Relaxed point defects in Lu4Zr3O12 (P-1)

Each is one defect in a periodic cell, named by the atoms that it adds and removes. Nearby atoms may have rearranged, and its site needn't be the most stable one. Unless it was free, the lattice is the bulk crystal's, which may come from another functional.

One interstitial He atom (HeLu4O12Zr3), relaxed in r2SCAN with the lattice free:
20
Lattice="6.3005 -0.0125 0.013 5.2499 6.2232 -0.0024 -0.9963 -1.2717 6.2532" pbc="T T T"
Zr 0.022 0.022 0.036
O 9.572 5.731 0.386
O 5.678 1.846 0.719
Lu 3.421 1.715 0.846
O 8.149 3.399 1.13
O 5.516 5.37 1.943
Zr 6.284 3.384 2.027
Lu 9.376 4.901 2.417
O 4.211 3.033 2.64
O 3.079 0.627 2.715
O 7.438 4.372 3.529
O 6.381 1.965 3.6
Lu 1.18 0.095 3.831
Zr 4.3 1.598 4.21
O 5.051 -0.343 4.326
He 9.346 3.733 4.535
O 2.446 1.545 5.143
Lu 7.138 3.252 5.419
O 4.939 3.042 5.652
O 0.983 -0.763 5.893
